Relaxed structures from a DFT study of the hcp Ru(0001) / 7.3 O atoms per nm² / CsCl-type NiAl(110) junction

They can include metastable forms and reference structures, such as a clean host or a free molecule. Learned potentials proposed many of the starting structures, and made any amorphous part.

The stack (39 Al, 39 Ni, 6 O and 66 Ru atoms, net moment 1.1 μB), relaxed in r2SCAN under constraints:
150
Lattice="7.0849 0 0 2.4468 11.5407 0 0 0 35" pbc="T T F"
Ru 3.029 0.592 6.5
Ru 0.493 1.479 6.5
Ru 5.041 2.367 6.5
Ru 2.504 3.255 6.5
Ru 7.052 4.143 6.5
Ru 4.515 5.03 6.5
Ru 1.979 5.918 6.5
Ru 6.527 6.806 6.5
Ru 3.99 7.694 6.5
Ru 8.538 8.581 6.5
Ru 6.001 9.469 6.5
Ru 3.465 10.357 6.5
Ru 8.013 11.245 6.5
Ru 0.003 0 8.635
Ru 4.551 0.888 8.635
Ru 2.014 1.776 8.635
Ru 6.562 2.663 8.635
Ru 4.026 3.551 8.635
Ru 1.489 4.439 8.635
Ru 6.037 5.327 8.635
Ru 3.5 6.214 8.635
Ru 8.048 7.102 8.635
Ru 5.512 7.99 8.635
Ru 2.975 8.878 8.635
Ru 7.523 9.765 8.635
Ru 4.986 10.653 8.635
Ru 3.021 0.592 10.776
Ru 0.487 1.486 10.782
Ru 5.04 2.365 10.775
Ru 2.509 3.252 10.773
Ru 7.053 4.14 10.76
Ru 4.519 5.028 10.768
Ru 1.987 5.923 10.769
Ru 6.525 6.816 10.767
Ru 3.994 7.701 10.766
Ru 8.535 8.588 10.772
Ru 5.998 9.474 10.78
Ru 3.459 10.358 10.771
Ru 8.001 11.251 10.79
Ru 7.077 0.004 12.913
Ru 4.518 0.894 12.941
Ru 2.016 1.791 12.902
Ru 6.556 2.668 12.943
Ru 4.024 3.554 12.907
Ru 1.5 4.423 12.87
Ru 6.046 5.329 12.881
Ru 3.531 6.215 12.911
Ru 8.053 7.094 12.914
Ru 5.503 8.004 12.943
Ru 2.97 8.882 12.911
Ru 7.504 9.763 12.925
Ru 4.961 10.657 12.938
Ru 2.94 0.59 15.049
Ru 0.476 1.497 15.023
Ru 5.035 2.356 15.042
Ru 2.507 3.261 15.04
Ru 7.088 4.181 14.989
Ru 4.557 5.028 15.024
Ru 2.045 5.865 14.953
Ru 6.512 6.806 14.993
Ru 3.961 7.731 15.007
Ru 8.556 8.588 14.957
Ru 5.974 9.522 15.015
Ru 3.415 10.382 14.986
Ru 7.976 11.267 14.991
Al 8.139 6.732 17.03
Ni 6.368 0.645 17.116
Ni 4.058 3.544 17.148
Ni 1.604 4.444 17.138
O 8.615 8.456 17.15
Al 4.084 1.106 17.246
Ni 1.87 2.025 17.187
Al 6.597 2.919 17.208
Ru 6.108 5.324 17.229
Al 3.622 5.883 17.301
O 3.87 7.68 17.346
Al 5.628 7.791 17.338
O 6.146 9.52 17.314
Al 7.86 10.054 17.356
Al 3.84 11.277 17.386
O 3.861 9.881 18.53
Al 2.698 8.493 18.623
Al 5.564 9.939 19.083
Ni 0.33 1.498 19.173
Ni 5.065 2.418 19.198
Al 2.606 3.392 19.16
Ni 2.115 5.922 19.218
O 8.4 9.715 19.18
Ni 5.1 0.051 19.251
Ni 2.748 0.907 19.275
Ni 7.254 4.03 19.281
Ni 4.751 4.881 19.303
O 5.943 8.116 19.284
Al 6.821 6.446 19.365
Al 3.702 6.551 21.006
Al 8.417 9.908 20.996
Al 1.294 0.001 21.054
Al 3.783 1.66 21.22
Ni 1.377 2.471 21.191
Al 6.049 3.301 21.196
Ni 8.456 7.378 21.234
Al 6.005 8.233 21.185
Ni 6.118 0.89 21.28
Ni 3.649 4.1 21.319
Al 1.31 4.92 21.264
Ni 6.031 10.758 21.263
Ni 6.024 5.702 21.405
Ni 3.658 9.032 21.382
Ni 7.285 9.087 23.092
Ni 2.549 10.717 23.139
Al 4.854 0.001 23.212
Ni 2.483 0.811 23.197
Al 7.243 1.651 23.229
Al 2.489 3.272 23.242
Ni 2.527 5.76 23.234
Al 7.255 6.615 23.237
Ni 4.855 7.39 23.196
Al 2.506 8.222 23.239
Al 4.913 9.89 23.231
Ni 4.881 2.468 23.253
Ni 7.209 4.124 23.255
Al 4.84 4.92 23.278
Ni 6.026 0.813 25.232
Al 3.67 1.637 25.232
Ni 1.315 2.462 25.232
Al 6.044 3.286 25.232
Ni 3.688 4.11 25.232
Al 1.333 4.935 25.232
Ni 6.062 5.759 25.232
Al 3.707 6.583 25.232
Ni 8.436 7.408 25.232
Al 6.08 8.232 25.232
Ni 3.725 9.056 25.232
Al 8.454 9.881 25.232
Ni 6.099 10.705 25.232
Al 3.743 11.529 25.232
Ni 2.483 0.813 27.249
Al 7.213 1.637 27.249
Ni 4.857 2.462 27.249
Al 2.501 3.286 27.249
Ni 7.231 4.11 27.249
Al 4.875 4.935 27.249
Ni 2.52 5.759 27.249
Al 7.249 6.583 27.249
Ni 4.893 7.408 27.249
Al 2.538 8.232 27.249
Ni 7.267 9.056 27.249
Al 4.912 9.881 27.249
Ni 2.556 10.705 27.249
Al 7.286 11.529 27.249

One of the parted halves (11 Al, 11 Ni, 6 O and 66 Ru atoms), relaxed in r2SCAN with the first 26 atoms held:
94
Lattice="7.0849 0 0 2.4468 11.5407 0 0 0 35" pbc="T T F"
Ru 3.029 0.592 6.5
Ru 0.493 1.479 6.5
Ru 5.041 2.367 6.5
Ru 2.504 3.255 6.5
Ru 7.052 4.143 6.5
Ru 4.515 5.03 6.5
Ru 1.979 5.918 6.5
Ru 6.527 6.806 6.5
Ru 3.99 7.694 6.5
Ru 8.538 8.581 6.5
Ru 6.001 9.469 6.5
Ru 3.465 10.357 6.5
Ru 8.013 11.245 6.5
Ru 0.003 0 8.635
Ru 4.551 0.888 8.635
Ru 2.014 1.776 8.635
Ru 6.562 2.663 8.635
Ru 4.026 3.551 8.635
Ru 1.489 4.439 8.635
Ru 6.037 5.327 8.635
Ru 3.5 6.214 8.635
Ru 8.048 7.102 8.635
Ru 5.512 7.99 8.635
Ru 2.975 8.878 8.635
Ru 7.523 9.765 8.635
Ru 4.986 10.653 8.635
Ru 3.028 0.584 10.763
Ru 0.488 1.487 10.762
Ru 5.039 2.373 10.757
Ru 2.505 3.263 10.769
Ru 7.051 4.15 10.766
Ru 4.518 5.038 10.777
Ru 1.983 5.926 10.777
Ru 6.521 6.812 10.782
Ru 3.995 7.692 10.782
Ru 8.532 8.576 10.786
Ru 6 9.463 10.794
Ru 3.465 10.352 10.767
Ru 8.005 11.242 10.773
Ru 4.543 0.894 12.893
Ru 2.013 1.792 12.87
Ru 6.561 2.671 12.914
Ru 4.02 3.568 12.898
Ru 1.499 4.436 12.892
Ru 6.028 5.322 12.919
Ru 8.036 7.089 12.937
Ru 2.983 8.865 12.886
Ru 7.51 9.759 12.926
Ru 4.972 10.643 12.926
Ru 2.453 11.539 12.878
Ru 3.511 6.231 12.951
Ru 5.495 7.999 12.961
Ru 3.011 0.621 14.961
Ru 0.504 1.469 14.969
Ru 5.02 2.379 14.99
Ru 2.504 3.233 15.01
Ru 7.069 4.153 15.003
Ru 2.023 5.908 15.031
Ru 6.494 6.794 15.04
Ru 8.556 8.545 14.996
Ru 3.384 10.341 14.992
Ru 8.025 11.283 14.959
Ru 4.514 5.046 15.086
Ru 3.972 7.707 15.101
Ru 5.968 9.476 15.122
Ni 1.55 4.321 17.042
Al 7.769 9.857 17.016
Al 4.75 10.861 17.044
Ni 6.997 0.119 17.085
Al 4.462 0.958 17.081
Ni 1.976 1.769 17.055
Al 6.616 2.654 17.087
Ni 3.945 3.512 17.078
Al 8.039 6.962 17.081
Ru 6.15 5.16 17.186
Al 3.553 6.074 17.497
Al 5.41 8.282 17.468
O 7.204 8.452 18.114
O 4.543 9.61 18.389
O 4.971 6.84 18.485
O 2.242 7.071 18.456
Ni 3.036 0.775 19.024
Ni 0.548 1.368 19.028
Ni 5.16 2.086 19.01
Ni 7.956 11.354 19.013
Al 2.401 3.083 19.114
Ni 6.983 3.684 19.174
Ni 4.579 4.263 19.217
Ni 1.602 5.307 19.155
Al 3.204 10.513 19.156
Al 6.195 5.981 19.637
Al 8.284 8.109 19.566
O 9.04 9.602 19.957
O 7.306 7.017 20.461

One of the parted halves (11 Al, 11 Ni, 5 O and 66 Ru atoms), relaxed in r2SCAN with the first 26 atoms held:
93
Lattice="7.0849 0 0 2.4468 11.5407 0 0 0 35" pbc="T T F"
Ru 3.029 0.592 6.5
Ru 0.493 1.479 6.5
Ru 5.041 2.367 6.5
Ru 2.504 3.255 6.5
Ru 7.052 4.143 6.5
Ru 4.515 5.03 6.5
Ru 1.979 5.918 6.5
Ru 6.527 6.806 6.5
Ru 3.99 7.694 6.5
Ru 8.538 8.581 6.5
Ru 6.001 9.469 6.5
Ru 3.465 10.357 6.5
Ru 8.013 11.245 6.5
Ru 0.003 0 8.635
Ru 4.551 0.888 8.635
Ru 2.014 1.776 8.635
Ru 6.562 2.663 8.635
Ru 4.026 3.551 8.635
Ru 1.489 4.439 8.635
Ru 6.037 5.327 8.635
Ru 3.5 6.214 8.635
Ru 8.048 7.102 8.635
Ru 5.512 7.99 8.635
Ru 2.975 8.878 8.635
Ru 7.523 9.765 8.635
Ru 4.986 10.653 8.635
Ru 3.031 0.588 10.781
Ru 0.495 1.483 10.775
Ru 5.042 2.363 10.768
Ru 2.506 3.253 10.771
Ru 7.052 4.142 10.76
Ru 4.518 5.029 10.767
Ru 1.98 5.921 10.767
Ru 6.517 6.814 10.77
Ru 3.985 7.698 10.768
Ru 8.529 8.582 10.776
Ru 5.996 9.478 10.786
Ru 3.465 10.363 10.778
Ru 8.009 11.25 10.786
Ru 0.007 0.003 12.909
Ru 4.554 0.88 12.939
Ru 2.019 1.792 12.912
Ru 6.574 2.671 12.936
Ru 4.021 3.555 12.897
Ru 1.498 4.426 12.885
Ru 6.038 5.322 12.877
Ru 3.502 6.218 12.907
Ru 8.038 7.094 12.903
Ru 5.487 8.013 12.926
Ru 2.967 8.881 12.885
Ru 7.509 9.768 12.922
Ru 4.972 10.647 12.956
Ru 3.024 0.595 15.023
Ru 0.524 1.467 15.009
Ru 5.032 2.387 14.997
Ru 2.522 3.268 15.023
Ru 7.076 4.189 15.008
Ru 4.549 5.016 15.008
Ru 2.008 5.918 15.011
Ru 6.466 6.822 14.994
Ru 3.951 7.731 14.99
Ru 8.526 8.578 14.963
Ru 8.045 11.225 15.041
Ru 6.002 9.457 15.059
Ru 3.408 10.331 15.079
Al 7.888 6.902 17.015
Al 4.595 0.901 17.075
Ni 2.092 1.874 17.082
Al 6.658 2.717 17.071
Ni 1.522 4.38 17.112
Ni 0.084 0.224 17.207
Ni 4.049 3.42 17.157
Ru 6.043 5.237 17.241
Al 3.464 5.755 17.171
Al 8.336 9.759 17.24
Al 4.848 10.784 17.179
Al 5.155 7.791 17.317
O 8.277 8.21 18.201
O 3.731 7.157 18.267
O 5.246 9.31 18.285
Ni 5.976 1.425 18.996
Ni 0.895 2.897 19.022
Ni 1.61 0.648 19.082
Ni 5.546 3.759 19.099
Ni 2.905 4.455 19.178
Ni 6.515 11.463 19.165
Al 3.488 2.205 19.256
Al 7.56 5.209 19.299
Ni 9.063 10.803 19.349
Al 2.432 7.664 19.377
Al 4.403 10.024 19.719
O 1.788 6.154 20.004
O 2.972 9.123 20.171

One of the parted halves (28 Al, 28 Ni and 1 O atoms), relaxed in r2SCAN with the first 28 atoms held:
57
Lattice="7.0849 0 0 2.4468 11.5407 0 0 0 35" pbc="T T F"
Ni 5.974 0.812 25.255
Al 3.619 1.636 25.255
Ni 1.263 2.46 25.255
Al 5.993 3.285 25.255
Ni 3.637 4.109 25.255
Al 1.282 4.933 25.255
Ni 6.011 5.758 25.255
Al 3.655 6.582 25.255
Ni 8.385 7.406 25.255
Al 6.029 8.231 25.255
Ni 3.674 9.055 25.255
Al 8.403 9.879 25.255
Ni 6.047 10.704 25.255
Al 3.692 11.528 25.255
Ni 2.432 0.812 27.272
Al 7.161 1.636 27.272
Ni 4.806 2.46 27.272
Al 2.45 3.285 27.272
Ni 7.18 4.109 27.272
Al 4.824 4.933 27.272
Ni 2.468 5.758 27.272
Al 7.198 6.582 27.272
Ni 4.842 7.406 27.272
Al 2.487 8.231 27.272
Ni 7.216 9.055 27.272
Al 4.861 9.879 27.272
Ni 2.505 10.704 27.272
Al 7.234 11.528 27.272
O 5.193 6.937 20.158
Al 1.364 4.909 21.147
Al 3.679 6.589 21.073
Al 6.026 8.238 21.08
Al 8.382 9.868 21.138
Al 3.628 1.607 21.151
Al 6.006 3.21 21.17
Al 3.689 11.532 21.159
Ni 1.286 2.437 21.341
Ni 6.124 5.631 21.289
Ni 6.035 10.684 21.337
Ni 5.971 0.779 21.353
Ni 3.636 4.051 21.376
Ni 8.459 7.419 21.361
Ni 3.616 9.117 21.393
Al 7.163 1.637 23.244
Ni 7.185 4.13 23.219
Al 4.848 4.929 23.227
Ni 2.524 5.763 23.246
Al 7.212 6.573 23.225
Ni 7.194 9.018 23.245
Al 4.855 9.879 23.248
Al 7.228 11.509 23.245
Ni 2.438 0.811 23.274
Ni 4.798 2.442 23.277
Al 2.446 3.279 23.259
Ni 4.834 7.416 23.286
Al 2.49 8.237 23.267
Ni 2.487 10.714 23.279

One of the parted halves (8 Al, 4 Ni, 5 O and 66 Ru atoms), relaxed in r2SCAN with the first 26 atoms held:
83
Lattice="7.0849 0 0 2.4468 11.5407 0 0 0 35" pbc="T T F"
Ru 3.029 0.592 6.5
Ru 0.493 1.479 6.5
Ru 5.041 2.367 6.5
Ru 2.504 3.255 6.5
Ru 7.052 4.143 6.5
Ru 4.515 5.03 6.5
Ru 1.979 5.918 6.5
Ru 6.527 6.806 6.5
Ru 3.99 7.694 6.5
Ru 8.538 8.581 6.5
Ru 6.001 9.469 6.5
Ru 3.465 10.357 6.5
Ru 8.013 11.245 6.5
Ru 0.003 0 8.635
Ru 4.551 0.888 8.635
Ru 2.014 1.776 8.635
Ru 6.562 2.663 8.635
Ru 4.026 3.551 8.635
Ru 1.489 4.439 8.635
Ru 6.037 5.327 8.635
Ru 3.5 6.214 8.635
Ru 8.048 7.102 8.635
Ru 5.512 7.99 8.635
Ru 2.975 8.878 8.635
Ru 7.523 9.765 8.635
Ru 4.986 10.653 8.635
Ru 3.031 0.595 10.779
Ru 0.494 1.484 10.777
Ru 5.04 2.369 10.769
Ru 2.503 3.252 10.775
Ru 7.055 4.143 10.764
Ru 4.518 5.032 10.766
Ru 1.979 5.92 10.759
Ru 6.522 6.809 10.765
Ru 3.986 7.7 10.766
Ru 8.527 8.585 10.77
Ru 5.997 9.48 10.787
Ru 3.458 10.366 10.772
Ru 8.007 11.254 10.784
Ru 7.075 0.014 12.924
Ru 4.545 0.895 12.939
Ru 2.01 1.776 12.932
Ru 6.582 2.668 12.933
Ru 4.022 3.564 12.896
Ru 1.496 4.44 12.89
Ru 6.044 5.326 12.886
Ru 3.502 6.227 12.895
Ru 8.041 7.102 12.903
Ru 5.499 7.99 12.918
Ru 2.97 8.886 12.891
Ru 7.513 9.778 12.934
Ru 4.962 10.664 12.928
Ru 3.019 0.577 15.049
Ru 0.483 1.481 15.047
Ru 5.051 2.409 14.995
Ru 2.497 3.259 14.987
Ru 7.077 4.152 15.021
Ru 4.531 5.058 15
Ru 2.015 5.933 15.011
Ru 6.52 6.828 15.01
Ru 3.947 7.747 15.013
Ru 8.548 8.55 14.975
Ru 5.956 9.467 14.974
Ru 3.421 10.337 15.073
Ru 7.986 11.263 15.054
Ni 2.168 1.841 17.041
Ni 3.983 3.53 16.989
Ni 1.577 4.345 17.064
Ru 6.031 5.106 17.124
Al 7.575 9.732 17.081
Ni 9.468 11.526 17.104
Al 4.571 1.158 17.19
Al 7.961 6.694 17.214
Al 5.469 7.708 17.22
Al 3.506 5.84 17.279
Al 4.808 10.858 17.331
Al 6.831 2.674 17.367
Al 2.968 8.818 17.554
O 5.934 9.437 17.729
O 8.388 8.339 17.95
O 3.925 7.422 18.122
O 6.004 1.339 18.224
O 3.449 10.31 18.33

One of the parted halves (31 Al, 35 Ni and 1 O atoms), relaxed in r2SCAN with the first 28 atoms held:
67
Lattice="7.0849 0 0 2.4468 11.5407 0 0 0 35" pbc="T T F"
Ni 5.974 0.812 25.255
Al 3.619 1.636 25.255
Ni 1.263 2.46 25.255
Al 5.993 3.285 25.255
Ni 3.637 4.109 25.255
Al 1.282 4.933 25.255
Ni 6.011 5.758 25.255
Al 3.655 6.582 25.255
Ni 8.385 7.406 25.255
Al 6.029 8.231 25.255
Ni 3.674 9.055 25.255
Al 8.403 9.879 25.255
Ni 6.047 10.704 25.255
Al 3.692 11.528 25.255
Ni 2.432 0.812 27.272
Al 7.161 1.636 27.272
Ni 4.806 2.46 27.272
Al 2.45 3.285 27.272
Ni 7.18 4.109 27.272
Al 4.824 4.933 27.272
Ni 2.468 5.758 27.272
Al 7.198 6.582 27.272
Ni 4.842 7.406 27.272
Al 2.487 8.231 27.272
Ni 7.216 9.055 27.272
Al 4.861 9.879 27.272
Ni 2.505 10.704 27.272
Al 7.234 11.528 27.272
Al 6.055 9.974 19.045
O 6.221 8.198 19.1
Al 2.386 3.231 19.174
Ni 4.833 2.586 19.347
Ni 7.107 4.147 19.334
Al 7.028 6.566 19.258
Ni 2.644 0.806 19.351
Ni 7.195 1.693 19.387
Ni 4.722 4.98 19.406
Ni 2.247 5.625 19.388
Ni 5.031 0.202 19.464
Al 3.628 11.486 21.026
Al 3.662 6.586 21.081
Al 5.987 8.22 21.088
Al 8.377 9.923 21.081
Al 3.701 1.619 21.245
Al 6.006 3.298 21.235
Ni 1.333 2.414 21.303
Ni 3.58 4.088 21.287
Al 1.252 4.897 21.302
Ni 6.03 5.763 21.325
Ni 8.421 7.396 21.271
Ni 3.624 9.05 21.346
Ni 5.94 10.673 21.284
Ni 6.062 0.878 21.403
Ni 2.431 0.784 23.222
Al 7.208 6.602 23.245
Ni 4.832 7.388 23.193
Al 2.472 8.237 23.248
Ni 7.208 9.056 23.16
Al 4.841 9.864 23.247
Ni 2.503 10.718 23.217
Al 7.232 11.514 23.244
Al 7.2 1.652 23.296
Ni 4.832 2.462 23.263
Al 2.459 3.272 23.268
Ni 7.153 4.123 23.271
Al 4.806 4.928 23.254
Ni 2.489 5.767 23.254

One of the parted halves (11 Al, 11 Ni, 6 O and 66 Ru atoms), relaxed in r2SCAN with the first 26 atoms held:
94
Lattice="7.0849 0 0 2.4468 11.5407 0 0 0 35" pbc="T T F"
Ru 3.029 0.592 6.5
Ru 0.493 1.479 6.5
Ru 5.041 2.367 6.5
Ru 2.504 3.255 6.5
Ru 7.052 4.143 6.5
Ru 4.515 5.03 6.5
Ru 1.979 5.918 6.5
Ru 6.527 6.806 6.5
Ru 3.99 7.694 6.5
Ru 8.538 8.581 6.5
Ru 6.001 9.469 6.5
Ru 3.465 10.357 6.5
Ru 8.013 11.245 6.5
Ru 0.003 0 8.635
Ru 4.551 0.888 8.635
Ru 2.014 1.776 8.635
Ru 6.562 2.663 8.635
Ru 4.026 3.551 8.635
Ru 1.489 4.439 8.635
Ru 6.037 5.327 8.635
Ru 3.5 6.214 8.635
Ru 8.048 7.102 8.635
Ru 5.512 7.99 8.635
Ru 2.975 8.878 8.635
Ru 7.523 9.765 8.635
Ru 4.986 10.653 8.635
Ru 3.025 0.585 10.767
Ru 0.484 1.484 10.773
Ru 5.037 2.367 10.763
Ru 2.502 3.26 10.766
Ru 7.052 4.149 10.764
Ru 4.516 5.036 10.768
Ru 1.985 5.924 10.77
Ru 6.519 6.819 10.772
Ru 3.991 7.699 10.782
Ru 8.538 8.582 10.777
Ru 5.994 9.469 10.788
Ru 3.462 10.357 10.766
Ru 8.006 11.245 10.782
Ru 4.535 0.882 12.913
Ru 2.017 1.791 12.883
Ru 6.558 2.677 12.91
Ru 4.016 3.555 12.888
Ru 1.495 4.431 12.882
Ru 6.04 5.337 12.886
Ru 3.51 6.222 12.945
Ru 8.044 7.095 12.91
Ru 2.966 8.895 12.927
Ru 7.512 9.752 12.936
Ru 4.964 10.648 12.94
Ru 2.457 11.533 12.91
Ru 5.507 7.997 12.969
Ru 2.968 0.598 14.982
Ru 0.496 1.499 14.98
Ru 5.021 2.37 14.971
Ru 2.488 3.232 15.023
Ru 7.076 4.19 15.016
Ru 4.55 5.007 15.002
Ru 2.008 5.915 15.023
Ru 3.94 7.754 15.023
Ru 8.53 8.56 14.972
Ru 5.981 9.513 15.034
Ru 3.417 10.396 15.026
Ru 7.991 11.251 14.999
Ru 6.539 6.824 15.06
Ni 3.953 3.365 17.046
Ni 6.789 0.363 17.064
Al 4.34 0.919 17.101
Ni 1.912 1.663 17.129
Al 6.556 2.795 17.106
Ni 1.555 4.325 17.137
Al 3.594 5.84 17.155
Al 7.963 9.807 17.212
Ru 6.067 5.278 17.258
Al 8.127 6.708 17.294
O 3.887 7.703 17.378
Al 5.678 7.749 17.416
O 6.144 9.48 17.359
O 8.497 8.326 18.166
Al 3.498 11.389 18.848
Al 3.027 8.267 18.858
Ni 5.083 2.296 19.037
Ni 7.893 11.52 19.034
Ni 7.425 1.953 19.11
Al 2.508 3.125 19.107
Ni 4.683 4.473 19.067
Al 5.743 9.881 19.142
Ni 3.194 0.825 19.163
Ni 7.21 4.337 19.158
Ni 2.384 5.496 19.197
O 3.867 9.74 19.292
O 5.836 8.051 19.36
Al 5.078 6.538 19.832
O 3.343 7.003 20.031

One of the parted halves (28 Al and 28 Ni atoms), relaxed in r2SCAN with the first 28 atoms held:
56
Lattice="7.0849 0 0 2.4468 11.5407 0 0 0 35" pbc="T T F"
Ni 5.974 0.812 25.255
Al 3.619 1.636 25.255
Ni 1.263 2.46 25.255
Al 5.993 3.285 25.255
Ni 3.637 4.109 25.255
Al 1.282 4.933 25.255
Ni 6.011 5.758 25.255
Al 3.655 6.582 25.255
Ni 8.385 7.406 25.255
Al 6.029 8.231 25.255
Ni 3.674 9.055 25.255
Al 8.403 9.879 25.255
Ni 6.047 10.704 25.255
Al 3.692 11.528 25.255
Ni 2.432 0.812 27.272
Al 7.161 1.636 27.272
Ni 4.806 2.46 27.272
Al 2.45 3.285 27.272
Ni 7.18 4.109 27.272
Al 4.824 4.933 27.272
Ni 2.468 5.758 27.272
Al 7.198 6.582 27.272
Ni 4.842 7.406 27.272
Al 2.487 8.231 27.272
Ni 7.216 9.055 27.272
Al 4.861 9.879 27.272
Ni 2.505 10.704 27.272
Al 7.234 11.528 27.272
Al 3.62 1.634 21.158
Al 5.994 3.283 21.158
Al 1.283 4.932 21.158
Al 3.656 6.58 21.158
Al 6.03 8.229 21.158
Al 8.404 9.878 21.158
Al 3.693 11.526 21.158
Ni 5.976 0.81 21.339
Ni 1.265 2.458 21.338
Ni 3.639 4.107 21.339
Ni 6.012 5.756 21.339
Ni 8.386 7.405 21.339
Ni 3.674 9.053 21.338
Ni 6.049 10.702 21.339
Al 7.162 1.635 23.237
Al 2.451 3.284 23.237
Al 4.825 4.933 23.238
Al 7.198 6.581 23.237
Al 2.487 8.23 23.237
Al 4.861 9.878 23.237
Al 7.235 11.527 23.237
Ni 2.432 0.81 23.27
Ni 4.807 2.459 23.27
Ni 7.18 4.108 23.27
Ni 2.469 5.756 23.27
Ni 4.842 7.406 23.27
Ni 7.217 9.054 23.27
Ni 2.505 10.703 23.27

One of the parted halves (8 Al, 4 Ni, 4 O and 66 Ru atoms), relaxed in r2SCAN with the first 26 atoms held:
82
Lattice="7.0849 0 0 2.4468 11.5407 0 0 0 35" pbc="T T F"
Ru 3.029 0.592 6.5
Ru 0.493 1.479 6.5
Ru 5.041 2.367 6.5
Ru 2.504 3.255 6.5
Ru 7.052 4.143 6.5
Ru 4.515 5.03 6.5
Ru 1.979 5.918 6.5
Ru 6.527 6.806 6.5
Ru 3.99 7.694 6.5
Ru 8.538 8.581 6.5
Ru 6.001 9.469 6.5
Ru 3.465 10.357 6.5
Ru 8.013 11.245 6.5
Ru 0.003 0 8.635
Ru 4.551 0.888 8.635
Ru 2.014 1.776 8.635
Ru 6.562 2.663 8.635
Ru 4.026 3.551 8.635
Ru 1.489 4.439 8.635
Ru 6.037 5.327 8.635
Ru 3.5 6.214 8.635
Ru 8.048 7.102 8.635
Ru 5.512 7.99 8.635
Ru 2.975 8.878 8.635
Ru 7.523 9.765 8.635
Ru 4.986 10.653 8.635
Ru 3.03 0.592 10.779
Ru 0.495 1.484 10.771
Ru 5.042 2.369 10.76
Ru 2.505 3.256 10.773
Ru 7.055 4.144 10.763
Ru 4.518 5.032 10.767
Ru 1.981 5.921 10.764
Ru 6.525 6.81 10.768
Ru 3.987 7.698 10.768
Ru 8.529 8.582 10.775
Ru 5.998 9.477 10.784
Ru 3.458 10.364 10.771
Ru 8.008 11.251 10.781
Ru 7.075 0.016 12.915
Ru 4.544 0.89 12.933
Ru 2.017 1.782 12.918
Ru 6.583 2.67 12.931
Ru 4.028 3.558 12.894
Ru 1.5 4.438 12.894
Ru 6.042 5.329 12.885
Ru 3.503 6.221 12.899
Ru 8.046 7.097 12.913
Ru 5.501 7.991 12.92
Ru 2.968 8.886 12.909
Ru 7.51 9.772 12.932
Ru 4.965 10.664 12.932
Ru 3.016 0.574 15.049
Ru 0.502 1.467 15.031
Ru 5.048 2.404 14.977
Ru 2.515 3.258 15.001
Ru 7.079 4.168 15.012
Ru 4.532 5.044 15.015
Ru 2.021 5.929 15.026
Ru 6.515 6.823 15.02
Ru 3.953 7.742 15.016
Ru 8.543 8.571 14.99
Ru 5.97 9.47 14.984
Ru 3.417 10.345 15.035
Ru 7.997 11.247 15.037
Ni 4.052 3.453 17.034
Al 4.556 1.086 17.147
Ni 2.094 1.836 17.061
Ni 1.598 4.357 17.067
Ru 6.043 5.13 17.145
Ni 6.895 0.134 17.17
Al 6.786 2.681 17.22
Al 7.961 6.715 17.214
Al 5.462 7.719 17.233
Al 7.551 9.836 17.182
Al 3.529 5.812 17.301
Al 4.778 10.881 17.301
Al 2.943 8.781 17.461
O 5.888 9.453 17.742
O 8.362 8.373 17.936
O 3.906 7.428 18.119
O 3.352 10.327 18.192

One of the parted halves (31 Al, 35 Ni and 2 O atoms), relaxed in r2SCAN with the first 28 atoms held:
68
Lattice="7.0849 0 0 2.4468 11.5407 0 0 0 35" pbc="T T F"
Ni 5.974 0.812 25.255
Al 3.619 1.636 25.255
Ni 1.263 2.46 25.255
Al 5.993 3.285 25.255
Ni 3.637 4.109 25.255
Al 1.282 4.933 25.255
Ni 6.011 5.758 25.255
Al 3.655 6.582 25.255
Ni 8.385 7.406 25.255
Al 6.029 8.231 25.255
Ni 3.674 9.055 25.255
Al 8.403 9.879 25.255
Ni 6.047 10.704 25.255
Al 3.692 11.528 25.255
Ni 2.432 0.812 27.272
Al 7.161 1.636 27.272
Ni 4.806 2.46 27.272
Al 2.45 3.285 27.272
Ni 7.18 4.109 27.272
Al 4.824 4.933 27.272
Ni 2.468 5.758 27.272
Al 7.198 6.582 27.272
Ni 4.842 7.406 27.272
Al 2.487 8.231 27.272
Ni 7.216 9.055 27.272
Al 4.861 9.879 27.272
Ni 2.505 10.704 27.272
Al 7.234 11.528 27.272
O 4.215 10.953 18.908
Ni 2.709 1.138 19.105
Al 2.251 3.442 19.14
O 6.082 8.321 19.101
Al 5.736 10.074 19.148
Al 6.948 6.734 19.237
Ni 4.659 2.71 19.288
Ni 6.985 4.348 19.3
Ni 7.032 1.931 19.36
Ni 4.597 5.103 19.395
Ni 2.15 5.803 19.403
Ni 4.938 0.276 19.517
Al 3.628 11.399 20.597
Al 3.629 6.613 21.117
Al 5.964 8.272 21.13
Al 8.352 9.918 21.102
Al 3.692 1.602 21.2
Al 5.991 3.284 21.185
Ni 1.313 2.338 21.277
Ni 3.563 4.093 21.28
Al 1.223 4.894 21.29
Ni 6.006 5.793 21.297
Ni 8.372 7.429 21.279
Ni 6.179 0.828 21.394
Ni 3.603 9.066 21.394
Ni 6.016 10.691 21.408
Ni 2.447 0.777 23.201
Ni 4.836 2.467 23.232
Al 2.449 3.26 23.248
Al 4.798 4.927 23.242
Ni 2.468 5.756 23.246
Al 7.191 6.596 23.245
Ni 4.822 7.381 23.208
Ni 7.222 9.052 23.214
Ni 2.53 10.715 23.223
Al 7.21 1.657 23.3
Ni 7.141 4.122 23.256
Al 2.463 8.225 23.268
Al 4.846 9.861 23.268
Al 7.275 11.537 23.265
